Relaxed structures from a DFT study of an O vacancy near the interface of Al2O3 on 4H-SiC(0001)

They can include metastable forms and reference structures, such as a clean host or a free molecule. Learned potentials proposed many of the starting structures, and made any amorphous part.

A periodic cell (Al50C75H4O80Si75, charge +1, net moment 1 μB), relaxed in r2SCAN:
284
Lattice="11.0974 0 0 -0.4268 11.0892 0 0.2194 0.2714 24.2736" pbc="T T T"
C 8.182 0.794 0.108
C 10.328 3.076 0.205
C 7.316 3.743 0.198
C 4.285 4.437 0.173
C 6.492 6.651 0.204
C 0.446 8.203 0.211
C 8.687 8.91 0.235
C 5.59 9.629 0.161
C 0.059 0.088 0.292
C 5.173 1.51 0.307
C 3.43 7.509 0.264
C 2.588 10.473 0.282
C 2.22 2.334 0.381
C 1.296 5.229 0.377
C 9.461 5.973 0.418
Si 4.744 6.187 0.748
Si 6.487 0.261 0.792
Si 8.607 2.516 0.778
Si 5.61 3.264 0.829
Si 6.894 8.395 0.77
Si 9 10.677 0.844
Si 0.46 1.838 0.874
Si 7.73 5.443 0.89
Si 1.708 7.008 0.865
Si 3.926 9.202 0.887
Si 0.875 9.893 0.884
Si 3.492 1.065 0.982
Si 2.642 4.05 1.004
Si 10.705 4.732 1.042
Si 9.915 7.691 0.976
C 6.465 0.282 2.72
C 8.595 2.507 2.719
C 5.598 3.253 2.743
C 4.732 6.215 2.697
C 6.902 8.427 2.702
C 9.016 10.652 2.749
C 3.469 1.042 2.828
C 0.486 1.79 2.774
C 2.615 4.011 2.849
C 7.726 5.457 2.781
C 1.747 6.955 2.775
C 9.875 7.694 2.835
C 3.888 9.191 2.769
C 0.91 9.912 2.778
C 10.713 4.727 2.877
Si 1.75 0.544 3.415
Si 9.863 1.286 3.386
Si 6.887 2.011 3.358
Si 3.908 2.772 3.429
Si 8.989 4.218 3.421
Si 6.01 4.981 3.376
Si 3.043 5.746 3.409
Si 8.152 7.19 3.396
Si 5.182 7.934 3.351
Si 2.184 8.678 3.407
Si 10.292 9.427 3.412
Si 7.31 10.147 3.371
Si 4.34 10.894 3.411
Si 0.905 3.495 3.453
Si 0.054 6.464 3.452
C 1.749 0.535 5.31
C 9.861 1.276 5.295
C 6.872 2.004 5.276
C 3.889 2.751 5.315
C 0.902 3.485 5.333
C 8.995 4.221 5.313
C 6.004 4.973 5.281
C 3.034 5.721 5.307
C 0.048 6.451 5.334
C 8.146 7.19 5.295
C 5.169 7.928 5.274
C 2.182 8.669 5.309
C 10.289 9.418 5.306
C 7.301 10.14 5.283
C 4.318 10.883 5.308
Si 6.451 0.279 5.921
Si 3.458 1.023 5.929
Si 0.468 1.76 5.937
Si 8.571 2.495 5.921
Si 5.597 3.243 5.909
Si 2.611 3.987 5.93
Si 10.709 4.717 5.931
Si 7.712 5.462 5.908
Si 4.738 6.209 5.92
Si 1.757 6.944 5.938
Si 9.854 7.689 5.918
Si 6.87 8.421 5.921
Si 3.892 9.156 5.931
Si 0.9 9.898 5.931
Si 9.003 10.64 5.923
C 6.436 0.265 7.821
C 3.448 1.014 7.823
C 0.466 1.751 7.834
C 8.562 2.487 7.819
C 5.588 3.235 7.796
C 2.605 3.976 7.822
C 10.707 4.709 7.818
C 7.711 5.456 7.792
C 4.729 6.201 7.82
C 1.75 6.928 7.829
C 9.851 7.682 7.802
C 6.864 8.413 7.825
C 3.88 9.148 7.845
C 0.896 9.881 7.824
C 8.997 10.63 7.823
Si 5.161 1.51 8.433
Si 10.27 2.98 8.436
Si 7.283 3.736 8.428
Si 4.317 4.467 8.438
Si 1.322 5.2 8.441
Si 9.418 5.955 8.405
Si 6.438 6.683 8.446
Si 0.461 8.152 8.437
Si 10.711 11.105 8.45
Si 8.13 0.758 8.453
Si 2.178 2.252 8.452
Si 3.448 7.423 8.472
Si 8.571 8.903 8.457
Si 5.588 9.63 8.492
Si 2.594 10.382 8.469
C 5.15 1.508 10.309
C 10.252 2.972 10.345
C 7.273 3.736 10.326
C 4.312 4.456 10.335
C 9.418 5.951 10.271
C 6.437 6.666 10.333
C 0.46 8.128 10.334
C 10.712 11.087 10.349
C 8.108 0.746 10.368
C 2.176 2.259 10.373
C 1.317 5.18 10.354
C 3.426 7.409 10.406
C 8.579 8.896 10.365
C 5.581 9.603 10.429
C 2.58 10.38 10.392
Si 0.458 1.736 10.916
Si 8.519 2.483 10.882
Si 10.679 4.718 10.878
Si 7.729 5.459 10.941
Si 9.85 7.645 10.929
Si 6.385 0.263 11.003
Si 3.46 1.032 10.961
Si 5.58 3.221 10.957
Si 2.62 3.982 10.957
Si 4.745 6.174 10.958
Si 1.711 6.892 10.957
Si 6.889 8.352 11.045
Si 3.855 9.134 11.008
Si 0.873 9.836 10.982
Si 8.988 10.624 10.953
H 0.457 1.71 12.398
O 10.582 4.832 12.508
H 4.705 6.146 12.459
O 6.158 0.342 12.636
O 3.568 1.112 12.636
O 8.403 2.523 12.551
O 5.548 3.145 12.624
O 2.784 4.048 12.63
O 7.919 5.479 12.572
O 9.905 7.604 12.634
O 7.039 8.118 12.623
O 0.808 9.567 12.643
O 9.089 10.704 12.595
O 1.621 6.826 12.678
O 3.689 9.231 12.675
Al 9.088 4.168 13.504
Al 4.219 10.874 13.513
Al 6.834 2.351 13.75
Al 3.781 2.801 13.675
Al -0.093 6.231 13.742
Al 8.163 7.188 13.652
Al 2.045 8.536 13.724
Al 10.224 9.4 13.724
Al 9.624 1.089 13.777
Al 2.692 5.467 13.949
O 10.264 2.768 14.14
O 10.599 11.129 14.37
O 9.454 5.719 14.51
O 7.98 1.026 14.563
O 5.048 1.857 14.644
O 2.065 2.116 14.646
O 7.67 3.773 14.625
O 1.076 4.982 14.593
O 8.788 8.766 14.595
O 2.611 10.293 14.577
O 2.978 7.14 14.711
O 0.396 8.155 14.738
O 3.899 4.372 14.799
Al 1.6 0.375 14.889
Al 0.661 3.247 14.954
O 5.149 10.412 15.119
O 7.343 6.842 15.263
Al 7.833 5.19 15.739
Al 6.707 11.148 15.725
Al 3.785 9.651 16.068
Al 8.104 8.327 16.187
Al 4.813 1.386 16.317
Al 4.546 4.42 16.454
Al 2.977 7.155 16.513
O 0.101 2.835 16.634
O 0.702 11.163 16.566
Al 0.416 8.148 16.691
O 2.205 8.913 16.662
O 6.343 4.403 16.777
O 7.441 10.012 16.84
O 6.493 1.382 16.86
O 4.509 8.115 16.902
O 3.483 11.145 17.007
O 9.087 5.218 17.111
O 1.306 6.652 17.114
O 9.709 8.115 17.086
O 4.174 2.805 17.166
O 3.497 5.571 17.307
Al 0.349 1.308 17.656
Al 6.936 2.942 17.716
Al 10.092 3.816 17.73
O 7.322 7.487 17.722
Al 1.856 10.521 17.783
O 8.648 2.762 18.052
Al 8.886 6.684 18.217
Al 5.676 7.839 18.235
Al 1.907 5.431 18.337
O 10.199 0.221 18.481
O 1.953 1.244 18.491
O 0.586 9.131 18.487
Al 3.373 2.256 18.636
Al 7.16 10.381 18.631
O 5.592 9.561 18.879
O 10.787 2.604 19.092
Al 9.978 9.27 19.067
O 2.446 3.723 19.158
O 2.698 10.017 19.243
Al 9.22 1.522 19.344
O 7.468 0.902 19.446
O 6.249 3.521 19.352
O 4.676 1.232 19.466
O 5.435 6.523 19.523
O 9.921 7.413 19.475
O 8.294 5.59 19.602
O 8.235 9.399 19.571
Al 4.303 10.494 19.654
O 1.743 6.551 19.757
Al 1.825 8.462 19.798
Al 6.624 5.212 19.872
Al 1.114 2.933 20.059
Al 5.932 2.136 20.467
O 3.464 8.23 20.566
Al 9.479 6.346 20.874
O 10.235 9.832 20.904
Al 4.456 6.94 21.042
O 1.544 1.456 21.064
O 9.651 1.28 21.167
O 0.703 4.218 21.172
Al 1.529 5.853 21.445
Al 8.552 9.233 21.381
O 4.519 10.397 21.429
Al 11.182 0.378 21.485
O 1.386 9.098 21.485
O 4.428 2.615 21.58
O 3.453 5.526 21.609
O 6.547 5.205 21.715
O 8.296 7.442 21.653
O 7.214 2.37 21.786
O 11.037 6.86 21.774
O 5.747 7.931 21.863
O 7.301 10.414 21.93
O 9.272 4.719 21.983
Al 3.044 9.36 22.034
Al 3.013 1.473 22.128
Al 8.293 0.993 22.357
Al 7.687 3.997 22.5
Al 6.92 6.829 22.542
Al 0.041 8.53 22.547
Al 5.78 9.655 22.46
Al 3.937 4.108 22.613
Al 10.859 4.219 22.711
O 2.75 10.979 23.031
O 0.372 0.348 23.141
O 3.501 8.049 23.11
O 9.398 9.155 23.087
O 2.634 2.835 23.187
O 1.259 5.251 23.221
H 5.366 1.77 23.487
H 9.731 6.289 23.603

A periodic cell (Al50C75H4O80Si75), relaxed in r2SCAN:
284
Lattice="11.0974 0 0 -0.4268 11.0892 0 0.2194 0.2714 24.2736" pbc="T T T"
C 8.174 0.782 0.112
C 10.316 3.069 0.199
C 7.306 3.733 0.198
C 4.275 4.426 0.15
C 6.479 6.642 0.205
C 0.432 8.197 0.199
C 8.671 8.899 0.242
C 5.58 9.614 0.171
C 0.046 0.071 0.29
C 5.169 1.5 0.306
C 3.42 7.501 0.278
C 2.582 10.463 0.284
C 2.21 2.324 0.353
C 1.284 5.223 0.353
C 9.452 5.966 0.414
Si 4.732 6.174 0.746
Si 6.48 0.251 0.791
Si 8.598 2.507 0.774
Si 5.598 3.256 0.822
Si 6.884 8.384 0.777
Si 8.99 10.666 0.849
Si 0.451 1.827 0.856
Si 7.722 5.435 0.886
Si 1.694 7 0.856
Si 3.917 9.193 0.895
Si 0.866 9.883 0.88
Si 3.485 1.059 0.971
Si 2.631 4.043 0.977
Si 10.699 4.725 1.033
Si 9.907 7.685 0.973
C 6.46 0.278 2.717
C 8.59 2.503 2.714
C 5.592 3.251 2.736
C 4.726 6.207 2.694
C 6.896 8.42 2.704
C 3.463 1.041 2.818
C 0.482 1.784 2.76
C 2.609 4.006 2.83
C 7.722 5.453 2.776
C 1.739 6.949 2.767
C 9.871 7.688 2.831
C 3.882 9.187 2.772
C 0.904 9.906 2.773
C 9.01 10.646 2.75
C 10.708 4.722 2.868
Si 5.175 7.928 3.348
Si 1.746 0.54 3.407
Si 9.859 1.284 3.38
Si 6.882 2.01 3.352
Si 3.903 2.771 3.421
Si 0.901 3.491 3.443
Si 8.986 4.215 3.417
Si 6.007 4.976 3.373
Si 3.037 5.739 3.401
Si 0.05 6.459 3.448
Si 8.15 7.185 3.394
Si 2.177 8.672 3.402
Si 10.288 9.421 3.41
Si 7.304 10.143 3.369
Si 4.334 10.893 3.404
C 1.749 0.533 5.301
C 9.86 1.28 5.287
C 6.871 2.008 5.267
C 3.891 2.754 5.309
C 0.902 3.486 5.324
C 8.996 4.223 5.307
C 6.008 4.973 5.277
C 3.034 5.719 5.299
C 0.046 6.45 5.327
C 8.147 7.189 5.291
C 5.166 7.926 5.264
C 2.178 8.666 5.3
C 10.288 9.417 5.301
C 7.299 10.141 5.276
C 4.316 10.886 5.296
Si 6.45 0.283 5.91
Si 3.458 1.025 5.922
Si 0.47 1.76 5.93
Si 8.569 2.5 5.916
Si 5.601 3.247 5.909
Si 2.611 3.988 5.928
Si 10.71 4.719 5.931
Si 7.716 5.463 5.912
Si 4.741 6.206 5.914
Si 1.755 6.942 5.934
Si 9.855 7.688 5.919
Si 6.867 8.419 5.911
Si 3.888 9.158 5.915
Si 0.899 9.896 5.926
Si 9.002 10.644 5.914
C 6.438 0.276 7.803
C 3.454 1.02 7.814
C 0.473 1.752 7.82
C 8.562 2.498 7.809
C 5.6 3.245 7.8
C 2.61 3.978 7.818
C 10.711 4.713 7.816
C 7.723 5.463 7.797
C 4.74 6.201 7.808
C 1.753 6.929 7.821
C 9.854 7.687 7.799
C 6.862 8.416 7.804
C 3.88 9.155 7.817
C 0.899 9.882 7.816
C 9 10.641 7.806
Si 8.133 0.771 8.441
Si 5.166 1.519 8.428
Si 2.183 2.254 8.448
Si 10.273 2.979 8.426
Si 7.297 3.752 8.447
Si 4.321 4.472 8.438
Si 1.325 5.201 8.448
Si 9.428 5.963 8.427
Si 6.449 6.687 8.446
Si 3.459 7.428 8.446
Si 0.465 8.152 8.443
Si 8.567 8.915 8.435
Si 10.716 11.108 8.441
Si 5.586 9.64 8.458
Si 2.597 10.387 8.457
C 8.11 0.766 10.346
C 5.16 1.525 10.305
C 10.259 2.964 10.306
C 4.32 4.462 10.337
C 9.44 5.972 10.296
C 6.454 6.679 10.337
C 3.45 7.42 10.348
C 0.47 8.128 10.343
C 8.562 8.921 10.318
C 10.72 11.088 10.338
C 2.186 2.256 10.369
C 7.297 3.768 10.363
C 1.327 5.18 10.354
C 5.572 9.627 10.371
C 2.588 10.389 10.379
Si 0.457 1.744 10.905
Si 8.542 2.494 10.897
Si 10.686 4.705 10.915
Si 4.754 6.192 10.94
Si 9.837 7.688 10.94
Si 8.984 10.64 10.924
Si 6.394 0.27 10.976
Si 3.473 1.035 10.964
Si 5.601 3.237 10.956
Si 2.622 3.98 10.954
Si 7.768 5.504 11.005
Si 1.75 6.89 10.952
Si 6.866 8.396 10.998
Si 3.866 9.137 10.964
Si 0.884 9.834 10.976
H 0.455 1.719 12.385
H 4.707 6.168 12.44
O 10.591 4.653 12.498
O 6.173 0.302 12.602
O 3.604 1.101 12.646
O 8.437 2.494 12.565
O 5.576 3.158 12.628
O 2.788 4.012 12.633
O 7.991 5.632 12.642
O 1.885 6.852 12.623
O 9.723 7.852 12.594
O 6.91 8.245 12.595
O 3.715 9.223 12.635
O 0.835 9.556 12.638
O 9.08 10.735 12.563
Al 4.26 10.829 13.475
Al 9.273 4.201 13.588
Al 8.107 7.389 13.568
Al 2.081 8.482 13.634
Al 10.17 9.398 13.647
Al 3.882 2.826 13.658
Al 9.622 1.086 13.765
Al 6.904 2.414 13.773
Al 2.677 5.465 13.882
O 10.306 2.709 14.188
O 10.597 11.099 14.347
O 7.982 1.047 14.576
O 7.741 3.818 14.621
O 8.726 8.894 14.604
O 2.615 10.179 14.588
O 5.113 1.896 14.658
O 2.088 1.985 14.73
O 2.91 7.133 14.738
O 3.917 4.387 14.778
O 1.192 4.873 14.784
O 9.659 5.565 14.786
O 0.341 8.18 14.798
Al 1.595 0.257 14.894
Al 0.705 3.11 15.023
Al 0.115 6.285 15.145
O 5.163 10.398 15.082
O 7.476 6.885 15.225
Al 7.903 5.225 15.726
Al 6.685 11.183 15.726
Al 3.818 9.622 16.036
Al 8.113 8.411 16.205
Al 4.802 1.435 16.322
Al 4.417 4.438 16.494
Al 2.925 7.166 16.508
O 0.641 10.847 16.566
O 0.072 2.653 16.653
Al 0.376 8.578 16.713
O 6.262 4.432 16.784
O 0.913 6.749 16.792
O 4.533 8.053 16.849
O 2.261 8.866 16.775
O 6.487 1.423 16.875
O 7.365 10.036 16.86
O 3.51 11.126 16.962
O 9.691 8.455 17.136
O 4.096 2.801 17.183
O 9.017 5.2 17.196
O 3.193 5.565 17.258
Al 0.308 1.168 17.671
Al 6.965 3 17.705
O 7.311 7.481 17.7
Al 10.236 3.807 17.812
Al 1.938 10.517 17.809
O 8.675 2.792 18.125
Al 1.358 5.504 18.168
Al 5.661 7.815 18.216
Al 8.733 6.571 18.302
O 1.966 1.127 18.375
O 9.689 11.233 18.471
O 0.578 9.14 18.559
Al 7.137 10.373 18.648
Al 3.368 2.169 18.677
O 5.576 9.517 18.884
Al 9.896 9.206 18.98
O 10.835 2.461 19.13
O 2.732 9.979 19.265
Al 9.217 1.501 19.36
O 6.224 3.482 19.351
O 9.85 7.341 19.422
O 7.443 0.882 19.485
O 4.693 1.163 19.474
O 2.607 3.488 19.469
O 5.391 6.497 19.502
O 1.619 6.583 19.637
O 8.179 9.355 19.586
O 8.188 5.555 19.682
Al 4.322 10.456 19.683
Al 1.785 8.467 19.816
Al 6.528 5.156 19.902
Al 1.127 2.889 20.117
Al 5.966 2.074 20.448
O 3.384 8.164 20.612
Al 9.447 6.326 20.886
O 10.198 9.758 20.91
Al 4.425 6.906 21.03
O 1.538 1.359 21.066
O 9.644 1.218 21.176
O 0.632 4.212 21.159
Al 1.499 5.83 21.356
Al 8.519 9.208 21.38
O 4.504 10.34 21.447
Al 11.179 0.305 21.477
O 1.36 9.143 21.497
O 4.482 2.55 21.62
O 3.411 5.505 21.581
O 6.474 5.169 21.742
O 11.02 6.869 21.734
O 8.269 7.419 21.665
O 7.235 2.351 21.785
O 5.72 7.895 21.853
O 7.273 10.388 21.946
O 9.238 4.725 22
Al 3.025 1.449 22.106
Al 3.019 9.34 22.053
Al 8.292 0.963 22.363
Al 7.663 3.975 22.502
Al 6.89 6.801 22.544
Al 0.003 8.542 22.521
Al 5.761 9.614 22.478
Al 3.934 4.078 22.573
Al 10.834 4.229 22.712
O 2.748 10.968 23.04
O 0.332 0.285 23.142
O 3.502 8.048 23.13
O 9.361 9.13 23.096
O 2.615 2.823 23.153
O 1.227 5.261 23.196
H 5.361 1.766 23.486
H 9.722 6.29 23.6

A periodic cell (Al50C75H4O80Si75, charge +2), relaxed in HSE06:
284
Lattice="11.0974 0 0 -0.4268 11.0892 0 0.2194 0.2714 24.2736" pbc="T T T"
C 8.18 0.803 0.111
C 10.329 3.08 0.2
C 7.316 3.751 0.206
C 4.284 4.448 0.188
C 6.492 6.661 0.212
C 3.432 7.52 0.242
C 0.443 8.209 0.222
C 8.686 8.912 0.232
C 5.593 9.642 0.169
C 0.054 0.085 0.278
C 5.171 1.521 0.315
C 2.583 10.488 0.279
C 2.221 2.345 0.387
C 1.293 5.233 0.373
C 9.459 5.978 0.424
Si 6.487 0.273 0.803
Si 8.609 2.523 0.784
Si 5.608 3.272 0.841
Si 4.744 6.198 0.756
Si 6.896 8.405 0.783
Si 8.999 10.681 0.85
Si 0.46 1.838 0.869
Si 7.731 5.45 0.901
Si 1.71 7.012 0.865
Si 3.924 9.212 0.888
Si 0.872 9.902 0.894
Si 3.491 1.075 0.994
Si 2.638 4.058 1.019
Si 10.703 4.735 1.043
Si 9.911 7.696 0.988
C 6.464 0.288 2.726
C 8.596 2.512 2.72
C 5.598 3.259 2.75
C 4.73 6.222 2.7
C 6.9 8.432 2.709
C 3.468 1.047 2.836
C 0.483 1.788 2.77
C 7.725 5.463 2.788
C 1.749 6.96 2.772
C 9.874 7.697 2.843
C 3.886 9.195 2.768
C 0.908 9.916 2.783
C 9.012 10.654 2.752
C 2.614 4.017 2.859
C 10.712 4.729 2.878
Si 1.748 0.547 3.418
Si 9.861 1.288 3.387
Si 6.887 2.017 3.362
Si 3.907 2.776 3.435
Si 8.989 4.222 3.424
Si 6.008 4.987 3.38
Si 3.043 5.752 3.414
Si 8.15 7.195 3.402
Si 5.18 7.94 3.354
Si 2.183 8.682 3.409
Si 10.291 9.431 3.416
Si 7.308 10.151 3.377
Si 4.34 10.898 3.414
Si 0.902 3.496 3.454
Si 0.055 6.466 3.452
C 1.747 0.536 5.311
C 9.859 1.277 5.295
C 6.872 2.007 5.278
C 3.889 2.753 5.317
C 0.9 3.485 5.332
C 8.993 4.223 5.315
C 6.002 4.977 5.283
C 3.034 5.725 5.309
C 0.048 6.454 5.334
C 8.144 7.193 5.3
C 5.168 7.932 5.276
C 2.182 8.671 5.309
C 10.288 9.42 5.308
C 7.301 10.142 5.286
C 4.318 10.884 5.309
Si 6.451 0.281 5.92
Si 3.457 1.024 5.926
Si 0.466 1.76 5.934
Si 8.57 2.497 5.92
Si 5.597 3.246 5.907
Si 2.61 3.99 5.926
Si 10.708 4.718 5.926
Si 7.71 5.464 5.907
Si 4.737 6.212 5.92
Si 1.756 6.947 5.937
Si 9.853 7.691 5.917
Si 6.868 8.424 5.923
Si 3.892 9.159 5.931
Si 0.899 9.899 5.928
Si 9.002 10.641 5.922
C 6.436 0.266 7.821
C 3.447 1.012 7.82
C 0.464 1.749 7.831
C 8.561 2.487 7.821
C 5.588 3.236 7.794
C 2.605 3.977 7.818
C 10.707 4.71 7.815
C 7.71 5.457 7.793
C 4.729 6.202 7.82
C 1.75 6.929 7.83
C 9.85 7.682 7.803
C 6.862 8.416 7.83
C 3.881 9.15 7.845
C 0.895 9.879 7.822
C 8.997 10.629 7.823
Si 8.132 0.756 8.448
Si 5.16 1.511 8.424
Si 2.176 2.252 8.439
Si 10.271 2.981 8.427
Si 7.281 3.738 8.425
Si 4.317 4.467 8.43
Si 1.321 5.2 8.432
Si 9.417 5.954 8.4
Si 6.438 6.685 8.444
Si 0.459 8.152 8.434
Si 10.712 11.102 8.444
Si 3.45 7.427 8.467
Si 8.571 8.902 8.455
Si 5.586 9.635 8.492
Si 2.591 10.379 8.463
C 5.147 1.507 10.301
C 10.256 2.971 10.335
C 7.269 3.736 10.328
C 4.312 4.454 10.329
C 1.316 5.177 10.345
C 9.417 5.947 10.269
C 6.436 6.667 10.333
C 0.458 8.122 10.335
C 10.715 11.081 10.346
C 8.114 0.741 10.366
C 2.172 2.256 10.355
C 3.431 7.415 10.4
C 8.579 8.893 10.368
C 5.58 9.614 10.439
C 2.574 10.375 10.387
Si 3.451 1.028 10.934
Si 0.458 1.733 10.901
Si 8.525 2.481 10.857
Si 2.619 3.976 10.933
Si 10.68 4.716 10.87
Si 7.729 5.461 10.938
Si 4.741 6.174 10.945
Si 1.719 6.887 10.939
Si 9.848 7.636 10.923
Si 8.996 10.62 10.948
Si 6.388 0.277 10.995
Si 5.575 3.217 10.954
Si 6.885 8.354 11.038
Si 3.853 9.143 11.01
Si 0.871 9.825 10.982
H 0.46 1.702 12.385
H 4.693 6.139 12.447
O 8.414 2.512 12.526
O 10.578 4.821 12.505
O 6.183 0.416 12.639
O 3.541 1.112 12.606
O 5.537 3.118 12.629
O 2.78 4.032 12.61
O 7.927 5.49 12.573
O 9.894 7.59 12.637
O 7.029 8.128 12.619
O 9.132 10.688 12.6
O 1.655 6.814 12.659
O 3.68 9.261 12.677
O 0.796 9.533 12.656
Al 9.089 4.132 13.477
Al 4.223 10.953 13.527
Al 3.771 2.781 13.638
Al 8.139 7.186 13.627
Al 6.875 2.278 13.662
Al 2.064 8.502 13.678
Al 10.21 9.368 13.694
Al 9.648 1.037 13.804
Al -0.107 6.219 13.76
Al 2.69 5.449 13.895
O 10.266 2.72 14.138
O 10.605 11.06 14.442
O 9.464 5.631 14.539
O 7.99 0.989 14.564
O 4.926 1.734 14.619
O 2.028 2.104 14.646
O 7.67 3.723 14.585
O 1.085 4.974 14.577
O 8.798 8.735 14.6
O 2.595 10.275 14.595
O 3.014 7.117 14.678
O 0.4 7.99 14.74
O 3.894 4.351 14.77
Al 1.606 0.367 14.904
Al 0.652 3.25 14.926
O 5.155 10.383 15.104
O 7.365 6.81 15.257
Al 7.868 5.149 15.678
Al 6.696 11.129 15.73
Al 3.792 9.633 16.015
Al 8.109 8.294 16.187
Al 4.745 1.333 16.314
Al 4.604 4.402 16.383
Al 3.039 7.131 16.453
O 0.073 2.902 16.637
O 2.17 8.828 16.621
O 0.806 11.259 16.644
O 6.366 4.363 16.728
Al 0.407 7.945 16.662
O 6.422 1.335 16.842
O 7.452 9.998 16.844
O 4.5 8.15 16.9
O 3.445 11.076 17.02
O 9.101 5.177 17.125
O 9.717 7.993 17.081
O 4.186 2.809 17.15
O 1.408 6.516 17.174
O 3.693 5.628 17.29
Al 0.387 1.377 17.639
Al 9.888 3.68 17.631
Al 6.822 2.895 17.701
O 7.298 7.475 17.722
Al 1.846 10.304 17.702
O 8.521 2.662 17.962
Al 8.823 6.629 18.228
Al 5.66 7.857 18.252
Al 2.288 5.561 18.448
O 10.255 0.425 18.501
O 0.586 9.037 18.481
O 1.818 1.653 18.639
Al 7.167 10.381 18.64
Al 3.4 2.382 18.665
O 5.583 9.579 18.891
O 10.627 2.962 19.126
O 2.496 3.923 19.149
Al 10.01 9.092 19.134
O 6.183 3.527 19.345
O 2.604 10.114 19.262
Al 9.189 1.584 19.357
O 7.464 0.893 19.457
O 4.644 1.262 19.459
O 9.932 7.292 19.463
O 8.286 9.392 19.543
O 8.24 5.561 19.604
O 5.396 6.552 19.555
Al 4.263 10.499 19.664
O 1.819 6.612 19.803
Al 6.57 5.218 19.898
Al 1.842 8.503 19.857
Al 1.114 2.936 19.957
Al 5.894 2.151 20.491
O 3.518 8.346 20.535
Al 9.462 6.3 20.906
O 10.251 9.791 20.905
O 1.494 1.492 21.109
Al 4.44 7.022 21.105
O 9.645 1.291 21.162
O 0.76 4.219 21.159
Al 8.551 9.233 21.4
O 4.52 10.46 21.445
Al 11.166 0.382 21.481
Al 1.532 5.857 21.479
O 1.405 9.089 21.524
O 4.384 2.649 21.569
O 3.458 5.579 21.638
O 8.291 7.438 21.625
O 6.544 5.216 21.731
O 7.202 2.386 21.777
O -0.057 6.866 21.766
O 5.773 7.973 21.873
O 7.312 10.426 21.919
O 9.286 4.71 21.976
Al 2.973 1.508 22.143
Al 3.051 9.421 22.074
Al 8.29 1.009 22.36
Al 7.688 4.006 22.513
Al 5.787 9.692 22.471
Al 3.924 4.139 22.636
Al 6.924 6.845 22.553
Al 0.032 8.535 22.571
Al 10.887 4.199 22.694
O 3.53 8.069 23.093
O 9.371 9.116 23.099
O 2.731 11.013 23.05
O -0.111 11.344 23.138
O 2.635 2.858 23.216
O 1.26 5.258 23.232
H 5.36 1.783 23.495
H 9.734 6.288 23.609
